Relaxed structures: I4/m Ga2Te5(100) on Pnma TaVO5(100)

2 cells of Ga2Te5(100) on 3 of TaVO5(100), with [001] along [001]; the film is strained by +3.7% and +1.3% in the plane and −0.7% along its normal. The learned potential PET-MAD placed the film on the substrate, for up to three pairs of terminations. DFT then relaxed up to 6 Å on each side of the interface, with the rest of the substrate held and the rest of the film rigid, and the same atoms of each slab alone.

The interface (24 Ga, 120 O, 24 Ta, 60 Te and 24 V atoms), relaxed in r2SCAN+rVV10:
252
Lattice="0 6.9512 0 -16.6188 0 0 0 0 64" pbc="T T F"
O -12.456 6.663 7.768
O -6.916 6.663 7.768
O -1.376 6.663 7.768
V -12.475 0.295 9.226
V -6.935 0.295 9.226
V -1.396 0.295 9.226
O -13.923 1.305 9.425
O -8.383 1.305 9.425
O -2.844 1.305 9.425
O -16.589 1.33 9.452
O -11.05 1.33 9.452
O -5.51 1.33 9.452
O -12.474 5.915 10.395
O -6.934 5.915 10.395
O -1.394 5.915 10.395
Ta -15.237 2.151 10.532
Ta -9.697 2.151 10.532
Ta -4.157 2.151 10.532
O -13.88 3.493 10.937
O -8.341 3.493 10.937
O -2.801 3.493 10.937
O -16.568 3.513 10.955
O -11.028 3.513 10.955
O -5.488 3.513 10.955
Ta -12.466 4.488 11.69
Ta -6.926 4.488 11.69
Ta -1.387 4.488 11.69
O -15.226 1.106 12.035
O -9.687 1.106 12.035
O -4.147 1.106 12.035
O -13.879 5.681 12.685
O -11.09 5.71 12.694
O -8.339 5.681 12.685
O -5.55 5.71 12.694
O -2.8 5.681 12.685
O -0.01 5.71 12.694
V -15.243 6.563 13.003
V -9.703 6.563 13.003
V -4.164 6.563 13.003
O -12.467 3.55 13.473
O -6.928 3.55 13.473
O -1.388 3.55 13.473
O -15.234 0.178 14.597
O -9.694 0.178 14.597
O -4.155 0.178 14.597
V -12.464 3.281 15.181
V -6.924 3.281 15.181
V -1.385 3.281 15.181
O -16.612 2.395 15.57
O -13.856 2.395 15.57
O -11.072 2.395 15.57
O -8.316 2.395 15.57
O -5.533 2.395 15.57
O -2.777 2.395 15.57
O -12.464 4.744 16.066
O -6.924 4.744 16.066
O -1.385 4.744 16.066
Ta -15.234 1.099 16.325
Ta -9.694 1.099 16.325
Ta -4.155 1.099 16.325
O -13.849 0 17.019
O -11.079 0 17.019
O -8.309 0 17.019
O -5.54 0 17.019
O -2.77 0 17.019
O 0 0 17.019
Ta -12.464 5.852 17.713
Ta -6.924 5.852 17.713
Ta -1.385 5.852 17.713
O -15.234 2.207 17.972
O -9.694 2.207 17.972
O -4.155 2.207 17.972
O -13.842 4.556 18.468
O -11.086 4.556 18.468
O -8.302 4.556 18.468
O -5.547 4.556 18.468
O -2.763 4.556 18.468
O -0.007 4.556 18.468
V -15.234 3.67 18.857
V -9.694 3.67 18.857
V -4.155 3.67 18.857
O -12.464 6.773 19.441
O -6.924 6.773 19.441
O -1.385 6.773 19.441
O -15.234 3.298 20.54
O -9.694 3.298 20.54
O -4.155 3.298 20.54
V -12.464 0.195 21.125
V -6.924 0.195 21.125
V -1.385 0.195 21.125
O -16.612 1.08 21.513
O -13.856 1.08 21.513
O -11.072 1.08 21.513
O -8.316 1.08 21.513
O -5.533 1.08 21.513
O -2.777 1.08 21.513
O -12.464 5.682 22.009
O -6.924 5.682 22.009
O -1.385 5.682 22.009
Ta -15.234 2.377 22.268
Ta -9.694 2.377 22.268
Ta -4.155 2.377 22.268
O -13.849 3.476 22.962
O -11.079 3.476 22.962
O -8.309 3.476 22.962
O -5.54 3.476 22.962
O -2.77 3.476 22.962
O 0 3.476 22.962
Ta -12.464 4.574 23.656
Ta -6.924 4.574 23.656
Ta -1.385 4.574 23.656
O -15.234 1.269 23.915
O -9.694 1.269 23.915
O -4.155 1.269 23.915
O -13.842 5.871 24.411
O -11.086 5.871 24.411
O -8.302 5.871 24.411
O -5.547 5.871 24.411
O -2.763 5.871 24.411
O -0.007 5.871 24.411
V -15.234 6.756 24.8
V -9.694 6.756 24.8
V -4.155 6.756 24.8
O -12.464 3.654 25.384
O -6.924 3.654 25.384
O -1.385 3.654 25.384
O -15.225 0.141 26.491
O -4.163 0.125 26.498
O -9.658 6.928 26.53
V -12.415 3.073 26.972
V -6.866 3.1 26.99
V -1.357 3.107 27.002
O -11.166 1.995 27.087
O -8.071 1.975 27.191
O -5.395 2.411 27.346
O -2.681 2.19 27.375
O -16.569 2.302 27.376
O -13.855 2.366 27.418
O -12.113 4.585 27.895
O -1.429 4.632 27.925
O -7.101 4.579 27.977
Ta -9.645 1.005 28.191
Ta -15.193 1.009 28.308
Ta -4.178 1.001 28.317
O -5.641 0.014 28.925
O -13.739 6.918 28.883
O -9.69 2.785 28.974
O -0.018 6.95 29.005
O -11.052 0.115 29.097
O -2.765 6.921 29.05
O -8.331 0.037 29.155
Ta -12.332 5.635 29.383
Ta -6.999 5.607 29.509
Ta -1.371 5.63 29.457
O -4.143 2.338 29.723
O -15.18 2.271 29.767
O -13.761 4.716 30.288
O -16.616 4.683 30.449
O -5.508 4.791 30.421
V -9.729 3.583 30.523
O -8.192 4.531 30.546
O -11.112 4.705 30.546
O -2.669 4.704 30.565
V -15.148 3.751 30.725
V -4.139 3.756 30.778
O -9.885 2.35 31.506
O -4.247 3.298 32.301
O -15.014 3.395 32.274
Te -14.876 0.052 33.254
Te -6.462 0.316 33.328
Te -1.069 3.52 33.581
Te -9.285 3.992 33.785
Ga -16.076 1.758 34.778
Ga -7.761 2.045 34.799
Ga -16.103 5.324 34.785
Ga -7.628 5.621 34.974
Te -3.514 3.567 35.063
Te -11.94 3.75 35.095
Te -0.977 0.091 36.216
Te -9.26 0.337 36.243
Te -14.781 3.556 36.29
Te -6.44 3.724 36.398
Te -13.473 0.178 37.446
Te -5.162 0.192 37.451
Te -10.566 3.679 37.488
Te -2.221 3.657 37.519
Te -16.209 0.195 38.864
Te -7.899 0.195 38.864
Ga -12.068 1.936 38.869
Ga -3.758 1.936 38.869
Ga -12.042 5.414 38.885
Ga -3.733 5.414 38.885
Te -13.552 3.681 40.215
Te -5.243 3.681 40.215
Te -10.633 0.218 40.304
Te -2.324 0.218 40.304
Te -9.326 3.659 41.427
Te -1.017 3.659 41.427
Te -14.721 0.196 41.504
Te -6.411 0.196 41.504
Te -12.054 3.671 42.843
Te -3.745 3.671 42.843
Ga -16.222 5.412 42.847
Ga -7.913 5.412 42.847
Ga -16.197 1.939 42.863
Ga -7.888 1.939 42.863
Te -9.398 0.205 44.194
Te -1.088 0.205 44.194
Te -14.788 3.693 44.282
Te -6.478 3.693 44.282
Te -13.481 0.183 45.406
Te -5.171 0.183 45.406
Te -10.566 3.672 45.483
Te -2.256 3.672 45.483
Te -16.209 0.195 46.821
Te -7.899 0.195 46.821
Ga -12.068 1.936 46.825
Ga -3.758 1.936 46.825
Ga -12.042 5.414 46.842
Ga -3.733 5.414 46.842
Te -13.552 3.681 48.172
Te -5.243 3.681 48.172
Te -10.633 0.218 48.261
Te -2.324 0.218 48.261
Te -9.326 3.659 49.384
Te -1.017 3.659 49.384
Te -14.721 0.196 49.461
Te -6.411 0.196 49.461
Ga -16.197 1.939 50.82
Ga -7.888 1.939 50.82
Te -12.054 3.671 50.8
Te -3.745 3.671 50.8
Ga -16.222 5.412 50.804
Ga -7.913 5.412 50.804
Te -9.455 0.205 52.15
Te -1.146 0.205 52.15
Te -14.805 3.687 52.235
Te -6.495 3.687 52.235
Te -13.525 0.203 53.323
Te -5.216 0.203 53.323
Te -10.657 3.675 53.435
Te -2.348 3.675 53.435
Te -16.44 0.203 54.584
Te -8.131 0.203 54.584
Ga -12.211 1.984 54.817
Ga -3.901 1.984 54.817
Ga -12.209 5.37 54.817
Ga -3.899 5.37 54.817
Te -10.688 0.203 56.096
Te -2.379 0.203 56.096
Te -13.499 3.678 56.272
Te -5.189 3.678 56.272

The strained slab of I4/m Ga2Te5(100) alone (24 Ga and 60 Te atoms), relaxed in r2SCAN+rVV10:
84
Lattice="0 6.9512 0 -16.6188 0 0 0 0 36" pbc="T T F"
Te -14.762 6.929 6.572
Te -6.453 6.929 6.572
Te -9.297 3.453 6.729
Te -0.988 3.453 6.729
Ga -16.071 1.667 8.011
Ga -7.762 1.667 8.011
Ga -16.071 5.238 8.01
Ga -7.761 5.238 8.01
Te -11.84 3.456 8.244
Te -3.53 3.456 8.244
Te -9.313 6.927 9.398
Te -1.003 6.927 9.398
Te -14.764 3.453 9.51
Te -6.454 3.453 9.51
Te -13.477 6.92 10.606
Te -5.168 6.92 10.606
Te -10.529 3.451 10.674
Te -2.22 3.451 10.674
Ga -12.074 1.717 12.026
Ga -3.765 1.717 12.026
Ga -12.049 5.195 12.042
Ga -3.739 5.195 12.042
Te -16.215 6.927 12.021
Te -7.906 6.927 12.021
Te -13.559 3.461 13.372
Te -5.249 3.461 13.372
Te -10.64 6.949 13.461
Te -2.33 6.949 13.461
Te -9.332 3.439 14.584
Te -1.023 3.439 14.584
Te -14.727 6.928 14.661
Te -6.418 6.928 14.661
Ga -16.203 1.719 16.02
Ga -7.894 1.719 16.02
Te -12.061 3.451 16
Te -3.751 3.451 16
Ga -16.229 5.192 16.004
Ga -7.919 5.192 16.004
Te -14.794 3.474 17.439
Te -6.485 3.474 17.439
Te -9.404 6.937 17.351
Te -1.095 6.937 17.351
Te -10.572 3.452 18.64
Te -2.263 3.452 18.64
Te -13.487 6.914 18.563
Te -5.178 6.914 18.563
Ga -12.074 1.717 19.983
Ga -3.765 1.717 19.983
Ga -12.049 5.195 19.999
Ga -3.739 5.195 19.999
Te -16.215 6.927 19.978
Te -7.906 6.927 19.978
Te -13.559 3.461 21.329
Te -5.249 3.461 21.329
Te -10.64 6.949 21.418
Te -2.33 6.949 21.418
Te -9.332 3.439 22.541
Te -1.023 3.439 22.541
Te -14.727 6.928 22.618
Te -6.418 6.928 22.618
Ga -16.203 1.719 23.977
Ga -7.894 1.719 23.977
Te -12.061 3.451 23.957
Te -3.751 3.451 23.957
Ga -16.229 5.192 23.961
Ga -7.919 5.192 23.961
Te -9.462 6.936 25.307
Te -1.152 6.936 25.307
Te -14.811 3.468 25.392
Te -6.502 3.468 25.392
Te -13.532 6.934 26.48
Te -5.223 6.934 26.48
Te -10.664 3.456 26.593
Te -2.354 3.456 26.593
Te -16.447 6.934 27.741
Te -8.137 6.934 27.741
Ga -12.217 1.765 27.974
Ga -3.908 1.765 27.974
Ga -12.215 5.15 27.974
Ga -3.906 5.15 27.974
Te -10.695 6.934 29.253
Te -2.385 6.934 29.253
Te -13.505 3.459 29.429
Te -5.196 3.459 29.429
